Relaxed structures from a DFT study of interstitial H in amorphous In-Ga-Zn oxide (In:Ga:Zn = 2:3:1)

They can include metastable forms and reference structures, such as a clean host or a free molecule. Learned potentials proposed many of the starting structures, and made any amorphous part.

A periodic cell (Ga36HIn24O102Zn12, charge +1), relaxed in r2SCAN:
175
Lattice="12.9819 0 0 0 12.9819 0 0 0 12.9819" pbc="T T T"
O 0.31 9.367 0.114
Ga 2.912 3.118 0.625
O 6.995 3.906 0.686
Ga 8.518 4.915 0.765
O 7.183 10.945 0.77
O 1.84 11.671 0.829
O 9.906 3.713 0.853
O 3.622 9.024 0.934
Ga 0.418 5.985 1.034
O 6.583 7.844 0.987
Ga 8.911 10.522 1.014
In 1.132 0.661 1.05
O 12.87 2.259 1.052
O 1.783 4.525 1.208
O 11.824 7.175 1.194
O 9.386 8.744 1.214
In 11.476 9.203 1.233
In 6.847 12.965 1.252
Ga 3.261 5.713 1.445
In 3.79 11.066 1.438
O 4.268 4.086 1.511
Zn 1.648 8.985 1.552
O 10.437 0.851 1.901
O 2.849 1.707 1.927
O 1.718 7.089 1.907
Ga 5.015 8.173 1.909
Ga 8.085 7.716 2.028
Ga 5.899 3.844 2.205
O 4.939 12.586 2.161
Ga 9.963 2.601 2.327
O 8.741 5.968 2.319
Ga 12.976 3.306 2.478
O 12.598 5.106 2.501
O 4.348 6.654 2.623
O 9.735 11.034 2.637
In 10.879 6.234 2.766
O 12.789 9.841 2.853
O 8.001 0.349 2.984
Ga 4.221 1.107 2.963
O 5.754 2.166 3.04
O 0.8 0.01 3.134
O 5.276 9.45 3.19
O 2.626 10.44 3.189
O 8.435 3.075 3.296
Ga 9.759 12.757 3.27
O 11.339 3.005 3.477
O 6.369 4.98 3.549
Ga 0.956 11.213 3.478
O 7.978 8.482 3.654
Zn 1.794 7.113 3.877
O 1.047 2.877 3.968
O 10.822 7.956 3.976
Ga 7.195 1.607 4.112
Ga 8.143 4.744 4.144
Zn 9.407 9.705 4.076
Ga 1.508 1.159 4.416
O 2.605 5.433 4.41
Ga 3.859 9.823 4.495
O 3.367 0.895 4.6
O 10.007 5.31 4.557
In 4.664 6.064 4.641
Ga 12.212 9.137 4.592
Ga 6.59 9.145 4.688
O 3.292 8.084 4.882
O 10.391 0.119 4.961
O 6.209 0.205 5
Ga 11.255 3.97 5.033
Ga 1.427 4.281 5.134
O 0.513 7.966 5.105
O 10.841 10.173 5.328
O 0.452 11.009 5.271
O 6.021 7.515 5.412
O 5.389 10.347 5.508
O 7.966 10.361 5.514
Zn 10.142 7.054 5.596
O 12.717 4.91 5.661
O 7.676 2.341 5.759
Zn 11.854 12.076 5.821
O 7.658 5.047 5.918
O 0.789 0.564 6.023
Ga 6.986 11.873 6.063
O 2.908 10.552 6.175
In 4.672 0.794 6.333
O 10.751 2.869 6.364
O 4.972 4.871 6.391
In 9.348 1.268 6.485
In 2.008 8.511 6.504
O 2.115 3.438 6.588
Ga 7.104 6.686 6.617
Ga 1.699 11.937 6.575
O 8.661 7.678 6.723
Ga 6.6 3.67 6.758
In 9.621 10.59 7.036
O 8.525 12.411 7.098
O 11.125 7.215 7.294
O 5.367 2.393 7.424
O 1.856 6.348 7.399
O 5.718 12.187 7.429
O 2.974 0.289 7.479
In 4.677 10.234 7.503
In 12.754 6.022 7.58
In 3.358 4.818 7.704
O 11.495 11.341 7.705
In 1.484 1.878 7.779
Ga 11.3 2.953 8.127
O 3.643 8.436 8.076
O 0.722 8.876 8.125
O 6.482 6.34 8.274
Ga 9.629 7.598 8.308
O 6.328 9.233 8.348
O 7.615 3.745 8.35
O 1.222 11.684 8.364
O 12.52 1.664 8.509
O 9.819 1.837 8.542
Ga 12.855 10.445 8.618
O 11.971 4.5 8.783
O 9.488 9.426 8.859
O 2.995 3.251 9.062
Zn 4.857 2.531 9.276
In 2.127 7.524 9.255
In 5.279 7.671 9.315
O 4.048 11.179 9.277
Zn 5.738 12.53 9.321
Ga 2.691 12.579 9.306
Ga 8.417 2.517 9.425
Zn 7.568 9.793 9.59
H 10.148 12.366 9.581
O 3.708 6.08 9.68
O 9.129 6.537 9.709
O 0.246 6.632 9.724
In 7.377 5.244 9.818
O 1.682 1.134 9.868
O 4.382 0.756 10.039
O 7.318 1.26 10.21
O 9.793 12.037 10.424
O 5.684 3.87 10.523
O 12.423 10.177 10.459
O 6.947 11.53 10.467
In 12.677 1.431 10.621
Ga 12.82 5.057 10.725
Ga 2.305 2.789 10.759
O 0.552 3.38 10.938
In 10.21 9.937 10.931
Ga 3.641 10.35 10.886
O 8.482 3.614 10.982
O 6.093 6.464 10.995
O 2.236 8.833 11.001
O 2.387 11.773 11.047
Ga 8.154 12.802 11.001
O 4.974 9.025 11.099
Ga 4.457 5.246 11.264
Ga 10.041 6.501 11.342
O 10.768 1.659 11.395
In 0.07 8.06 11.404
O 8.085 9.247 11.415
O 11.125 5.055 11.457
O 10.952 8.077 11.477
In 6.739 2.703 11.923
Zn 10.314 3.4 11.928
O 3.412 3.791 11.853
In 4.008 0.325 12.049
Zn 6.375 10.348 12.04
In 0.696 11.136 12.022
Zn 7.206 7.593 12.107
O 0.585 6.179 12.194
Zn 3.615 8.023 12.198
O 12.693 12.938 12.292
O 2.401 1.594 12.412
O 4.593 11.318 12.401
O 8.63 6.231 12.488
O 8.505 0.245 12.745
O 3.921 6.29 12.756
In 10.657 0.19 12.893
O 5.735 1.208 12.907
O 10.467 10.881 12.939

A periodic cell (Ga36HIn24O102Zn12, charge +1), relaxed in HSE06:
175
Lattice="12.9819 0 0 0 12.9819 0 0 0 12.9819" pbc="T T T"
O 0.311 9.378 0.105
Ga 2.913 3.132 0.623
O 7.008 3.907 0.689
O 9.894 3.712 0.849
Ga 8.522 4.927 0.767
O 7.185 10.942 0.762
O 1.836 11.676 0.818
O 3.643 9.037 0.938
O 6.589 7.844 0.999
Ga 8.917 10.531 1.006
In 1.163 0.664 1.051
O 12.911 2.253 1.063
Ga 0.427 5.999 1.051
O 1.803 4.548 1.212
O 11.841 7.202 1.231
O 9.398 8.761 1.231
In 11.483 9.214 1.23
In 6.852 12.95 1.243
Ga 3.281 5.717 1.436
In 3.772 11.08 1.427
O 4.286 4.09 1.494
Zn 1.662 8.986 1.531
O 10.431 0.862 1.891
O 2.862 1.722 1.923
O 1.723 7.102 1.918
Ga 5.022 8.175 1.92
Ga 8.095 7.729 2.033
O 4.93 12.594 2.134
Ga 5.908 3.841 2.202
Ga 9.96 2.61 2.323
O 8.76 5.985 2.308
Ga 12.974 3.301 2.486
O 12.575 5.094 2.473
O 4.347 6.656 2.63
O 9.707 11.054 2.637
In 10.88 6.241 2.77
O 12.755 9.871 2.861
O 7.991 0.362 2.965
Ga 4.228 1.112 2.956
O 0.842 0.01 3.131
O 5.752 2.173 3.05
O 5.272 9.439 3.208
O 2.621 10.436 3.181
O 8.438 3.07 3.298
Ga 9.748 12.774 3.257
O 11.339 3.005 3.471
O 6.377 4.975 3.545
Ga 0.954 11.213 3.484
O 7.969 8.5 3.651
Zn 1.813 7.117 3.889
O 1.051 2.884 3.973
O 10.818 7.938 3.993
Ga 7.186 1.596 4.112
Zn 9.386 9.73 4.08
Ga 8.14 4.722 4.157
Ga 1.527 1.166 4.413
O 2.608 5.433 4.439
Ga 3.851 9.816 4.497
O 3.385 0.91 4.597
O 10 5.294 4.552
In 4.666 6.047 4.644
Ga 12.193 9.129 4.577
Ga 6.579 9.13 4.699
O 3.289 8.089 4.905
O 10.376 0.12 4.95
O 6.216 0.191 5.008
Ga 11.255 3.964 5.029
Ga 1.42 4.282 5.145
O 0.523 8.004 5.095
O 10.83 10.162 5.335
O 0.449 11.041 5.271
O 6.028 7.487 5.403
O 5.376 10.322 5.519
O 7.956 10.345 5.543
Zn 10.148 7.029 5.608
O 12.709 4.915 5.654
O 7.68 2.328 5.753
Zn 11.823 12.047 5.809
O 7.638 5.021 5.921
O 0.826 0.588 6.024
Ga 6.993 11.867 6.075
O 2.899 10.557 6.175
In 4.672 0.771 6.331
O 10.766 2.85 6.351
O 4.952 4.865 6.401
In 9.348 1.269 6.478
In 1.998 8.523 6.509
O 2.077 3.457 6.619
Ga 7.097 6.662 6.619
Ga 1.692 11.946 6.573
O 8.658 7.635 6.728
Ga 6.587 3.65 6.76
In 9.619 10.585 7.045
O 8.54 12.408 7.083
O 11.127 7.194 7.308
O 5.363 2.37 7.406
O 1.84 6.351 7.412
O 5.717 12.172 7.425
O 2.979 0.289 7.487
In 4.665 10.227 7.503
In 12.752 6.006 7.594
In 3.338 4.824 7.705
O 11.486 11.325 7.705
In 1.487 1.868 7.777
Ga 11.308 2.947 8.114
O 3.631 8.439 8.08
O 0.729 8.887 8.131
O 6.471 6.347 8.276
Ga 9.626 7.586 8.306
O 7.577 3.738 8.364
O 6.301 9.239 8.373
O 1.207 11.697 8.356
O 12.531 1.672 8.523
O 9.807 1.865 8.521
Ga 12.854 10.449 8.622
O 11.972 4.49 8.771
O 9.48 9.414 8.848
O 3.011 3.26 9.064
Zn 4.862 2.53 9.265
In 2.121 7.529 9.252
In 5.267 7.672 9.313
O 4.033 11.18 9.269
Zn 5.718 12.501 9.321
Ga 2.676 12.576 9.307
Ga 8.417 2.529 9.426
Zn 7.569 9.793 9.591
H 10.155 12.322 9.572
O 3.703 6.091 9.678
O 9.118 6.527 9.703
O 0.259 6.626 9.739
In 7.36 5.249 9.81
O 1.686 1.143 9.867
O 4.393 0.754 10.042
O 7.349 1.272 10.239
O 9.787 12.006 10.409
O 5.68 3.871 10.539
O 12.418 10.178 10.459
O 6.95 11.536 10.466
In 12.684 1.445 10.624
Ga 12.829 5.062 10.748
Ga 2.312 2.792 10.753
O 0.56 3.384 10.934
In 10.209 9.922 10.935
Ga 3.626 10.352 10.877
O 8.477 3.63 10.975
O 6.089 6.472 10.983
O 2.234 8.816 10.999
O 2.362 11.751 11.03
Ga 8.166 12.796 11
O 4.966 9.042 11.096
Ga 4.448 5.251 11.256
Ga 10.039 6.492 11.326
O 10.784 1.658 11.403
O 11.123 5.05 11.438
In 0.071 8.061 11.405
O 10.958 8.065 11.449
O 8.091 9.248 11.413
In 6.748 2.721 11.923
Zn 10.306 3.401 11.925
O 3.396 3.806 11.85
In 4.044 0.345 12.043
Zn 6.367 10.362 12.033
In 0.683 11.146 12.018
Zn 7.21 7.587 12.112
O 0.56 6.191 12.212
Zn 3.629 8.033 12.199
O 12.694 12.944 12.285
O 2.437 1.591 12.412
O 4.572 11.338 12.394
O 8.64 6.233 12.485
O 8.534 0.19 12.747
O 3.928 6.296 12.75
In 10.67 0.192 12.894
O 5.778 1.203 12.894
O 10.48 10.869 12.941

A periodic cell (Ga36HIn24O102Zn12, charge +1), relaxed in r2SCAN:
175
Lattice="12.9819 0 0 0 12.9819 0 0 0 12.9819" pbc="T T T"
O 5.621 1.304 0.002
O 10.523 10.84 0.165
Ga 2.92 3.075 0.654
O 7.003 3.899 0.669
O 9.929 3.739 0.847
Ga 8.517 4.912 0.755
O 7.348 11.081 0.752
O 1.717 11.618 0.901
In 1.054 0.661 1.007
O 12.844 2.291 1.028
Ga 0.407 5.916 0.965
O 6.555 7.878 1.026
O 3.56 9.024 0.967
O 11.782 7.058 1.086
In 11.474 9.082 1.081
O 1.763 4.475 1.191
Ga 8.978 10.501 1.228
In 6.846 0.074 1.262
O 9.358 8.7 1.298
Ga 3.24 5.695 1.434
Zn 1.57 8.879 1.427
In 3.731 11.086 1.435
O 4.238 4.067 1.555
O 10.396 0.769 1.832
O 1.71 7.011 1.862
Ga 4.972 8.188 1.939
O 2.814 1.66 1.969
Ga 8.039 7.689 2.086
Ga 5.899 3.81 2.166
O 4.954 12.566 2.151
Ga 9.981 2.547 2.262
O 8.719 5.94 2.334
Ga 0.016 3.304 2.471
O 12.614 5.103 2.515
O 4.327 6.649 2.622
O 12.963 9.628 2.611
In 10.879 6.223 2.728
O 9.764 10.947 2.885
O 8.027 0.315 3.024
Ga 4.234 1.072 2.962
O 5.781 2.127 2.998
O 0.704 0.021 3.084
O 5.293 9.453 3.218
O 8.462 3.044 3.272
O 2.707 10.689 3.27
Ga 0.916 11.19 3.256
Ga 9.792 12.737 3.3
O 11.343 2.957 3.435
O 6.36 4.941 3.523
Zn 1.808 7.093 3.839
O 7.958 8.371 3.756
O 10.858 7.982 3.917
O 1.027 2.846 3.998
Ga 7.216 1.605 4.101
Ga 8.146 4.722 4.099
Ga 1.533 1.108 4.333
Zn 9.395 9.578 4.254
O 2.627 5.424 4.404
Ga 12.331 9.109 4.446
O 10.031 5.296 4.523
Ga 3.853 9.896 4.488
O 3.379 0.904 4.613
In 4.689 6.011 4.607
Ga 6.564 9.127 4.732
O 3.24 8.169 4.82
O 0.073 10.816 4.896
O 10.409 0.034 5.022
O 6.188 0.223 4.987
Ga 11.295 3.957 4.968
Ga 1.453 4.269 5.13
O 0.495 7.854 5.108
O 5.945 7.507 5.455
O 5.366 10.357 5.543
O 7.962 10.379 5.536
O 12.739 4.898 5.643
Zn 10.057 6.987 5.551
O 7.674 2.346 5.75
O 10.764 9.619 5.807
Zn 12.074 12.269 5.818
O 0.817 0.381 5.927
O 7.659 5.044 5.872
Ga 6.946 11.872 6.039
O 2.834 10.598 6.188
In 4.703 0.861 6.337
O 10.797 2.863 6.302
O 4.998 4.867 6.385
H 10.99 8.855 6.405
In 9.367 1.308 6.471
In 2.001 8.512 6.468
O 2.187 3.455 6.579
Ga 7.049 6.644 6.623
O 8.615 7.614 6.711
Ga 1.882 12.059 6.724
Ga 6.625 3.674 6.765
O 8.442 12.511 7.106
O 11.101 7.336 7.243
In 9.659 10.852 7.194
O 1.869 6.364 7.386
O 5.685 12.207 7.423
O 3.005 0.406 7.538
O 5.384 2.422 7.472
In 12.746 6.109 7.496
In 4.676 10.238 7.54
O 11.623 11.456 7.61
In 3.4 4.856 7.723
In 1.566 2.01 7.885
O 3.655 8.433 8.044
Ga 11.338 3.003 8.067
O 0.726 8.923 8.085
O 7.654 3.774 8.337
O 6.457 6.306 8.294
Ga 9.571 7.678 8.29
O 12.579 1.719 8.437
O 6.328 9.227 8.364
O 1.283 11.737 8.446
O 9.866 1.904 8.495
Ga 12.888 10.506 8.604
O 11.987 4.566 8.704
O 9.475 9.51 8.865
O 3.002 3.281 9.097
In 2.147 7.541 9.232
Zn 4.884 2.556 9.338
In 5.288 7.667 9.338
O 4.046 11.198 9.299
Zn 5.788 12.602 9.305
Ga 8.447 2.518 9.397
Ga 2.737 12.634 9.407
Zn 7.54 9.813 9.624
O 3.718 6.073 9.681
O 9.112 6.615 9.705
O 0.227 6.68 9.654
In 7.391 5.232 9.847
O 1.678 1.161 9.92
O 4.374 0.76 10.065
O 7.311 1.237 10.095
O 12.419 10.195 10.414
O 6.927 11.553 10.481
In 12.634 1.427 10.566
O 5.728 3.834 10.591
Ga 12.799 5.086 10.652
Ga 2.276 2.819 10.81
O 0.517 3.402 10.873
Ga 3.67 10.349 10.906
O 9.818 12.088 10.852
O 8.513 3.61 10.955
O 6.091 6.45 11.01
O 2.272 8.84 10.963
In 10.151 10.048 11.002
Ga 8.162 12.821 11.001
O 4.987 9.015 11.123
O 2.425 11.79 11.134
Ga 4.489 5.219 11.285
Ga 10.016 6.579 11.346
In 0.036 8.071 11.289
O 10.781 1.738 11.373
O 11.105 5.129 11.387
O 8.035 9.236 11.436
O 10.911 8.171 11.54
Zn 10.346 3.465 11.917
O 3.403 3.795 11.88
In 6.872 2.584 11.952
In 0.662 11.145 11.994
In 4.019 0.332 12.085
O 0.588 6.183 12.123
Zn 7.166 7.597 12.142
Zn 6.435 10.386 12.097
Zn 3.609 8.015 12.201
O 12.666 12.949 12.25
O 2.387 1.591 12.444
O 4.627 11.31 12.443
O 8.616 6.24 12.489
In 10.547 0.143 12.734
O 8.306 0.674 12.685
O 3.929 6.283 12.763
O 0.31 9.316 12.954

A periodic cell (Ga36HIn24O102Zn12, charge +1), relaxed in HSE06:
175
Lattice="12.9819 0 0 0 12.9819 0 0 0 12.9819" pbc="T T T"
O 10.519 10.832 0.167
Ga 2.919 3.088 0.659
O 7.015 3.893 0.67
O 9.917 3.729 0.842
Ga 8.521 4.916 0.759
O 7.344 11.069 0.756
O 1.733 11.633 0.878
In 1.083 0.662 1.008
O 12.893 2.291 1.038
Ga 0.417 5.928 0.981
O 6.558 7.867 1.038
O 3.573 9.032 0.973
O 11.798 7.083 1.124
In 11.479 9.092 1.074
In 6.856 0.058 1.248
O 1.785 4.502 1.187
Ga 8.976 10.499 1.229
O 9.368 8.706 1.312
Ga 3.258 5.703 1.421
Zn 1.567 8.883 1.419
In 3.724 11.092 1.428
O 4.254 4.073 1.538
O 10.396 0.776 1.827
O 1.716 7.021 1.869
Ga 4.977 8.187 1.949
O 2.821 1.677 1.972
Ga 8.047 7.692 2.09
O 4.945 12.579 2.12
Ga 5.906 3.804 2.161
Ga 9.973 2.548 2.26
O 8.736 5.945 2.33
Ga 0.004 3.294 2.486
O 12.597 5.09 2.494
O 4.322 6.65 2.632
O 12.959 9.638 2.595
In 10.886 6.234 2.74
O 9.74 10.962 2.885
O 8.02 0.33 3.005
Ga 4.236 1.076 2.957
O 5.772 2.137 3.015
O 0.735 0.014 3.076
O 5.285 9.447 3.228
O 8.462 3.045 3.274
O 2.7 10.681 3.26
Ga 0.912 11.187 3.264
Ga 9.784 12.748 3.289
O 11.334 2.961 3.433
O 6.366 4.939 3.512
Zn 1.838 7.089 3.85
O 7.948 8.379 3.751
O 10.861 7.98 3.936
O 1.023 2.844 4.009
Ga 7.209 1.597 4.099
Ga 8.147 4.714 4.1
Ga 1.54 1.105 4.333
Zn 9.368 9.597 4.264
O 2.638 5.416 4.434
Ga 12.333 9.101 4.423
O 10.029 5.292 4.522
Ga 3.84 9.891 4.488
O 3.386 0.909 4.611
In 4.703 5.982 4.605
Ga 6.547 9.119 4.735
O 3.232 8.178 4.842
O 0.033 10.809 4.871
O 10.404 0.055 5.007
O 6.194 0.213 4.995
Ga 11.292 3.954 4.97
Ga 1.446 4.267 5.139
O 0.507 7.873 5.095
O 5.951 7.481 5.441
O 7.923 10.364 5.534
O 12.732 4.901 5.639
Zn 10.074 6.983 5.561
O 5.336 10.334 5.552
O 7.681 2.33 5.746
O 10.723 9.628 5.818
Zn 12.065 12.269 5.806
O 0.818 0.361 5.908
O 7.639 5.024 5.866
Ga 6.952 11.865 6.045
O 2.811 10.605 6.191
In 4.703 0.839 6.333
O 10.809 2.851 6.298
O 4.983 4.857 6.397
H 10.972 8.87 6.401
In 9.369 1.308 6.462
In 1.987 8.52 6.472
O 2.153 3.472 6.607
Ga 7.048 6.629 6.62
O 8.619 7.577 6.718
Ga 1.881 12.07 6.737
Ga 6.618 3.657 6.763
O 8.466 12.494 7.086
In 9.677 10.852 7.226
O 11.11 7.328 7.255
O 1.851 6.368 7.4
O 5.685 12.196 7.416
O 2.999 0.421 7.539
O 5.385 2.398 7.453
In 12.74 6.092 7.515
In 4.664 10.227 7.537
O 11.634 11.447 7.608
In 3.382 4.869 7.72
In 1.578 2.023 7.912
O 3.645 8.434 8.047
Ga 11.345 2.995 8.061
O 0.74 8.937 8.093
O 7.628 3.767 8.343
O 6.454 6.316 8.291
Ga 9.574 7.668 8.29
O 6.302 9.231 8.383
O 12.596 1.733 8.459
O 9.855 1.922 8.477
O 1.279 11.754 8.453
Ga 12.897 10.512 8.616
O 11.986 4.558 8.698
O 9.468 9.501 8.865
O 3.011 3.291 9.098
In 2.141 7.549 9.23
Zn 4.887 2.552 9.322
In 5.278 7.665 9.332
O 4.037 11.2 9.287
Zn 5.77 12.569 9.308
Ga 8.444 2.524 9.395
Ga 2.731 12.638 9.414
Zn 7.537 9.808 9.626
O 3.714 6.081 9.673
O 9.107 6.607 9.7
O 0.236 6.679 9.67
In 7.38 5.237 9.831
O 1.686 1.174 9.934
O 4.376 0.755 10.066
O 7.332 1.245 10.118
O 12.422 10.196 10.417
O 6.936 11.557 10.479
In 12.648 1.445 10.582
O 5.724 3.837 10.589
Ga 12.806 5.096 10.677
Ga 2.288 2.828 10.814
O 9.82 12.067 10.849
O 0.531 3.413 10.873
O 8.503 3.617 10.947
Ga 3.662 10.35 10.893
O 6.09 6.452 10.995
O 2.273 8.83 10.957
In 10.144 10.037 11.011
Ga 8.172 12.817 11.004
O 4.982 9.027 11.115
O 2.415 11.777 11.119
Ga 4.484 5.226 11.274
Ga 10.013 6.572 11.335
In 0.034 8.077 11.29
O 10.8 1.736 11.379
O 11.101 5.124 11.374
O 8.036 9.232 11.436
O 10.911 8.164 11.52
In 6.866 2.605 11.94
Zn 10.334 3.462 11.913
O 3.404 3.806 11.879
In 0.66 11.155 11.989
In 4.041 0.339 12.081
O 0.562 6.197 12.14
Zn 7.169 7.586 12.147
Zn 6.43 10.394 12.091
Zn 3.622 8.029 12.203
O 12.669 12.951 12.25
O 2.423 1.592 12.45
O 4.611 11.321 12.435
O 8.625 6.238 12.492
In 10.552 0.138 12.726
O 8.339 0.626 12.695
O 3.936 6.291 12.752
O 0.308 9.329 12.941
O 5.664 1.286 12.958

A periodic cell (Ga36HIn24O102Zn12, charge -1), relaxed in r2SCAN:
175
Lattice="12.9819 0 0 0 12.9819 0 0 0 12.9819" pbc="T T T"
O 5.28 1.39 0.061
O 0.58 9.183 0.098
Ga 2.955 3.109 0.578
O 6.963 4.015 0.684
Ga 8.507 4.99 0.703
O 9.9 3.789 0.815
O 6.982 11.095 0.839
O 6.622 7.897 0.945
O 3.708 9.003 0.933
Ga 8.764 10.728 0.939
O 1.815 11.694 0.879
In 1.13 0.703 1.016
Ga 0.417 5.984 0.983
O 9.414 8.986 1.036
O 12.773 2.23 1.064
O 11.816 7.185 1.138
O 1.761 4.483 1.187
In 11.6 9.226 1.16
In 6.623 0.165 1.327
In 3.789 11.068 1.4
O 4.253 4.081 1.541
Ga 3.249 5.697 1.45
Zn 1.78 8.914 1.579
O 10.354 0.883 1.837
O 2.777 1.764 1.938
O 1.752 7.015 1.914
Ga 8.193 7.868 1.889
Ga 5.084 8.16 1.913
Ga 5.908 3.867 2.201
O 8.787 6.111 2.18
Ga 9.944 2.642 2.252
O 4.829 12.573 2.295
Ga 0.004 3.336 2.434
O 12.599 5.133 2.472
O 9.733 11.134 2.515
O 4.403 6.629 2.597
In 10.864 6.242 2.705
O 12.845 9.822 2.837
O 7.948 0.327 3.028
Ga 4.143 1.161 2.966
O 5.755 2.139 2.987
O 0.799 0.018 3.119
O 5.331 9.417 3.218
O 2.67 10.386 3.163
Ga 9.726 12.815 3.243
O 8.429 3.058 3.28
O 11.316 3.044 3.415
Ga 1.007 11.21 3.397
O 8.047 8.572 3.548
O 6.392 4.948 3.587
Zn 1.778 7.082 3.88
O 10.862 7.955 3.925
O 0.993 2.889 3.967
Zn 9.441 9.818 3.985
Ga 7.165 1.59 4.128
Ga 8.135 4.662 4.218
Ga 1.47 1.171 4.409
O 2.616 5.409 4.385
O 9.965 5.316 4.5
Ga 12.24 9.142 4.547
Ga 3.921 9.813 4.491
O 3.334 0.976 4.622
In 4.668 6.082 4.628
Ga 6.67 9.137 4.67
O 3.331 8.059 4.846
O 10.421 0.154 4.917
O 6.171 0.2 5.019
Ga 11.255 4 4.971
Ga 1.418 4.284 5.125
O 0.534 7.966 5.095
O 10.869 10.212 5.238
O 0.518 11.012 5.207
O 6.088 7.491 5.358
Zn 10.127 7.092 5.521
O 5.452 10.322 5.533
O 8.011 10.377 5.471
O 12.71 4.945 5.615
Zn 11.906 12.087 5.75
O 7.657 2.339 5.756
O 0.764 0.551 6.01
O 7.67 4.99 5.976
O 2.967 10.544 6.143
Ga 6.991 11.857 6.051
O 10.742 2.906 6.302
In 4.663 0.779 6.354
O 4.978 4.886 6.378
In 9.369 1.28 6.466
In 2.069 8.508 6.468
Ga 1.716 11.914 6.527
O 2.107 3.429 6.569
Ga 7.096 6.643 6.617
O 8.641 7.634 6.644
Ga 6.574 3.644 6.792
In 9.683 10.622 7.025
O 8.549 12.425 7.031
O 11.113 7.245 7.221
O 1.884 6.322 7.345
O 2.962 0.264 7.443
O 5.298 2.409 7.434
In 12.763 6.099 7.53
In 4.728 10.242 7.536
O 5.759 12.194 7.462
O 11.604 11.276 7.591
In 3.369 4.788 7.696
In 1.486 1.861 7.758
O 3.701 8.404 8.024
Ga 11.279 3.019 8.069
O 0.76 8.812 8.054
Ga 9.6 7.612 8.239
O 6.504 6.32 8.287
O 1.26 11.636 8.309
O 12.496 1.713 8.438
O 7.541 3.672 8.396
O 6.37 9.264 8.41
O 9.811 1.921 8.495
Ga 12.908 10.39 8.578
O 11.964 4.556 8.712
O 9.457 9.404 8.743
O 2.971 3.235 9.054
In 2.174 7.484 9.206
Zn 4.839 2.525 9.322
In 5.322 7.678 9.322
O 4.026 11.157 9.277
Ga 2.679 12.539 9.289
Zn 5.896 12.622 9.347
Ga 8.384 2.434 9.455
O 3.738 6.041 9.636
O 9.136 6.517 9.631
Zn 7.665 9.845 9.63
O 0.271 6.621 9.676
O 1.659 1.111 9.814
In 7.395 5.196 9.849
O 4.373 0.72 9.996
H 10.066 11.601 10.075
O 7.342 1.11 10.164
O 12.602 10.078 10.4
In 12.601 1.419 10.527
O 5.679 3.809 10.592
O 6.975 11.56 10.571
Ga 2.235 2.788 10.742
Ga 12.768 5.055 10.664
O 0.473 3.363 10.864
O 2.313 8.754 10.923
Ga 3.596 10.315 10.866
O 8.451 3.569 10.972
O 6.074 6.423 10.983
In 10.345 10.132 11.007
O 4.978 9.015 11.095
O 2.319 11.733 11.051
Ga 4.459 5.222 11.251
Ga 10.05 6.56 11.263
In 0.104 8.063 11.342
O 10.684 1.558 11.408
O 11.066 5.044 11.381
O 10.951 8.149 11.402
O 8.026 9.241 11.448
Ga 8.018 12.836 11.422
O 3.325 3.837 11.812
Zn 10.256 3.357 11.89
In 3.871 0.286 11.977
In 6.702 2.618 12.045
Zn 7.18 7.604 12.045
O 0.542 6.144 12.143
Zn 6.344 10.332 12.063
In 0.593 11.101 12.118
O 12.857 0.107 12.193
Zn 3.647 8.001 12.191
O 2.335 1.64 12.384
O 8.615 6.245 12.369
O 4.533 11.306 12.379
O 9.238 11.816 12.432
O 3.92 6.264 12.757
In 10.879 0.109 12.948
O 7.908 1.048 12.851
O 11.487 10.885 12.905
